Relaxed structures: R3m GeTe(11-20) on Pca21 ZrO2(110)

3 cells of GeTe(11-20) on 2 of ZrO2(110), with [1-102] along [1-10]; the film is strained by −0.3% and −4.1% in the plane and +1.5% along its normal. The learned potential PET-MAD placed the film on the substrate, for up to three pairs of terminations. DFT then relaxed up to 6 Å on each side of the interface, with the rest of the substrate held and the rest of the film rigid, and the same atoms of each slab alone.

The strained slab of R3m GeTe(11-20) alone (33 Ge and 33 Te atoms), relaxed in r2SCAN+rVV10:
66
Lattice="0 7.3101 0 -10.1708 0 0 0 0 34.56" pbc="T T F"
Te -9.275 0.626 6.687
Te -5.887 3.063 6.689
Te -2.495 5.499 6.691
Ge -0.951 3.31 6.949
Ge -7.734 5.748 6.949
Ge -4.343 0.875 6.95
Ge -7.637 1.996 8.574
Ge -4.247 4.432 8.574
Ge -0.854 6.87 8.573
Te -2.51 1.859 8.797
Te -9.29 4.296 8.796
Te -5.901 6.732 8.796
Te -9.263 0.668 10.973
Te -5.872 3.105 10.973
Te -2.482 5.541 10.973
Ge -4.259 0.955 11.077
Ge -0.868 3.392 11.077
Ge -7.65 5.829 11.077
Te -2.48 1.878 13.05
Ge -7.541 2.141 13.039
Te -9.26 4.314 13.05
Ge -4.151 4.577 13.039
Te -5.87 6.751 13.05
Ge -0.761 7.014 13.039
Te -9.26 0.659 15.169
Ge -4.151 0.922 15.158
Te -5.87 3.096 15.169
Ge -0.761 3.359 15.158
Te -2.48 5.533 15.169
Ge -7.541 5.796 15.158
Te -2.48 1.878 17.287
Ge -7.541 2.141 17.277
Te -9.26 4.314 17.287
Ge -4.151 4.577 17.277
Te -5.87 6.751 17.287
Ge -0.761 7.014 17.277
Te -9.26 0.659 19.406
Ge -4.151 0.922 19.395
Te -5.87 3.096 19.406
Ge -0.761 3.359 19.395
Te -2.48 5.533 19.406
Ge -7.541 5.796 19.395
Te -2.48 1.878 21.524
Ge -7.541 2.141 21.514
Te -9.26 4.314 21.524
Ge -4.151 4.577 21.514
Te -5.87 6.751 21.524
Ge -0.761 7.014 21.514
Ge -4.252 0.937 23.494
Ge -0.861 3.374 23.494
Ge -7.642 5.811 23.494
Te -9.265 0.672 23.58
Te -5.875 3.108 23.58
Te -2.485 5.545 23.58
Te -2.509 1.86 25.771
Te -9.29 4.297 25.771
Te -5.9 6.734 25.771
Ge -7.619 2.004 25.993
Ge -4.229 4.44 25.993
Ge -0.838 6.877 25.993
Ge -4.324 0.854 27.617
Ge -0.934 3.29 27.617
Ge -7.715 5.727 27.617
Te -9.268 0.633 27.899
Te -5.878 3.07 27.899
Te -2.488 5.506 27.899

The interface (33 Ge, 80 O, 33 Te and 40 Zr atoms), relaxed in r2SCAN+rVV10:
186
Lattice="0 7.3101 0 -10.1708 0 0 0 0 56" pbc="T T F"
O -7.349 5.507 7.445
O -2.263 5.507 7.445
Zr -7.817 3.627 8.212
Zr -2.732 3.627 8.212
O -6.318 1.583 8.315
O -1.233 1.583 8.315
O -8.8 1.667 8.333
O -3.714 1.667 8.333
Zr -7.548 7.285 8.377
Zr -2.463 7.285 8.377
O -9.598 4.38 8.476
O -4.513 4.38 8.476
O -8.927 6.842 9.833
O -3.842 6.842 9.833
O -7.006 4.057 9.915
O -1.921 4.057 9.915
Zr -10.154 1.344 9.95
Zr -5.069 1.344 9.95
O -6.351 6.774 10.008
O -1.265 6.774 10.008
Zr -10.163 5.056 10.271
Zr -5.078 5.056 10.271
O -9.506 3.089 10.794
O -4.421 3.089 10.794
O -6.958 1.618 11.159
O -1.873 1.618 11.159
Zr -7.651 6.98 11.748
Zr -2.566 6.98 11.748
Zr -7.636 3.383 11.877
Zr -2.551 3.383 11.877
O -8.896 5.254 11.985
O -3.811 5.254 11.985
O -9.47 0.701 12.054
O -4.384 0.701 12.054
O -6.359 5.104 12.1
O -1.274 5.104 12.1
O -6.919 0.184 13.549
O -1.833 0.184 13.549
O -8.899 3.077 13.516
O -3.814 3.077 13.516
O -6.357 2.944 13.644
O -1.271 2.944 13.644
Zr -10.163 4.796 13.77
Zr -5.077 4.796 13.77
Zr -10.163 1.261 13.896
Zr -5.077 1.261 13.896
O -9.462 6.601 14.408
O -4.376 6.601 14.408
O -6.919 5.098 14.86
O -1.833 5.098 14.86
Zr -7.62 3.129 15.372
Zr -2.534 3.129 15.372
Zr -7.62 6.904 15.497
Zr -2.534 6.904 15.497
O -8.899 1.446 15.623
O -3.814 1.446 15.623
O -9.462 4.205 15.718
O -4.376 4.205 15.718
O -6.357 1.312 15.751
O -1.271 1.312 15.751
O -6.919 3.693 17.201
O -1.833 3.693 17.201
O -8.899 6.585 17.168
O -3.814 6.585 17.168
O -6.357 6.452 17.296
O -1.271 6.452 17.296
Zr -10.163 0.994 17.423
Zr -5.077 0.994 17.423
Zr -10.163 4.769 17.548
Zr -5.077 4.769 17.548
O -9.462 2.799 18.06
O -4.376 2.799 18.06
O -6.919 1.297 18.512
O -1.833 1.297 18.512
Zr -7.62 6.637 19.024
Zr -2.534 6.637 19.024
Zr -7.62 3.102 19.149
Zr -2.534 3.102 19.149
O -8.899 4.954 19.275
O -3.814 4.954 19.275
O -9.462 0.403 19.37
O -4.376 0.403 19.37
O -6.357 4.821 19.403
O -1.271 4.821 19.403
O -8.903 2.781 20.819
O -3.81 2.785 20.819
O -1.269 2.64 20.931
O -6.946 7.194 20.861
O -1.832 7.199 20.867
O -6.354 2.636 20.953
Zr -10.165 4.498 21.051
Zr -5.097 4.508 21.053
Zr -10.165 0.95 21.188
Zr -5.11 0.926 21.175
O -9.509 6.295 21.733
O -4.409 6.284 21.711
O -6.958 4.8 22.123
O -1.842 4.771 22.155
Zr -2.559 2.853 22.638
Zr -7.599 2.836 22.703
O -8.903 1.132 22.942
O -3.826 1.128 22.89
Zr -7.658 6.551 22.905
Zr -2.518 6.589 22.872
O -9.468 3.906 23.014
O -4.4 3.897 22.993
O -6.385 1.002 23.083
O -1.309 1.111 23.111
O -6.866 3.436 24.443
O -1.222 6.209 24.443
O -6.324 6.18 24.538
O -8.916 6.265 24.547
O -3.832 6.302 24.471
Zr -5.056 0.54 24.566
Zr -10.146 0.617 24.624
O -2.058 3.536 24.579
Zr -0.051 4.437 24.743
Zr -5.184 4.452 24.723
O -4.422 2.361 25.346
O -9.906 2.503 25.328
Ge -2.689 2.531 26.096
Te -7.234 2.242 27.401
Te -3.772 4.733 27.401
Ge -5.565 0.176 27.626
Ge -9.144 5.014 27.584
Te -0.41 7.254 27.606
Ge -5.51 3.587 29.212
Te -7.161 5.93 29.282
Ge -8.864 1.34 29.409
Te -0.383 3.554 29.401
Te -3.815 1.08 29.508
Ge -2.15 6.149 29.519
Ge -5.508 0.146 31.638
Te -3.81 4.721 31.599
Ge -9.019 4.914 31.629
Te -0.409 7.171 31.624
Te -7.155 2.326 31.664
Ge -2.168 2.585 31.694
Te -3.791 1.084 33.698
Ge -8.853 1.347 33.688
Te -0.401 3.521 33.698
Ge -5.463 3.784 33.688
Te -7.181 5.958 33.698
Ge -2.072 6.221 33.688
Ge -5.463 0.129 35.806
Te -7.181 2.303 35.817
Ge -2.072 2.566 35.806
Te -3.791 4.739 35.817
Ge -8.853 5.002 35.806
Te -0.401 7.176 35.817
Te -3.791 1.084 37.936
Ge -8.853 1.347 37.925
Te -0.401 3.521 37.936
Ge -5.463 3.784 37.925
Te -7.181 5.958 37.936
Ge -2.072 6.221 37.925
Ge -5.463 0.129 40.044
Ge -2.072 2.566 40.044
Ge -8.853 5.002 40.044
Te -7.181 2.303 40.054
Te -3.791 4.739 40.054
Te -0.401 7.176 40.054
Te -3.791 1.084 42.173
Ge -8.853 1.347 42.162
Te -0.401 3.521 42.173
Ge -5.463 3.784 42.162
Te -7.181 5.958 42.173
Ge -2.072 6.221 42.162
Ge -5.563 0.144 44.142
Ge -2.173 2.58 44.142
Ge -8.953 5.017 44.142
Te -7.187 2.315 44.228
Te -3.797 4.752 44.228
Te -0.406 7.189 44.228
Te -3.821 1.067 46.42
Te -0.431 3.504 46.42
Te -7.211 5.94 46.42
Ge -8.931 1.21 46.641
Ge -5.54 3.647 46.641
Ge -2.15 6.084 46.641
Ge -5.636 0.06 48.266
Ge -2.246 2.497 48.266
Ge -9.026 4.934 48.266
Te -7.19 2.277 48.547
Te -3.799 4.713 48.547
Te -0.409 7.15 48.547
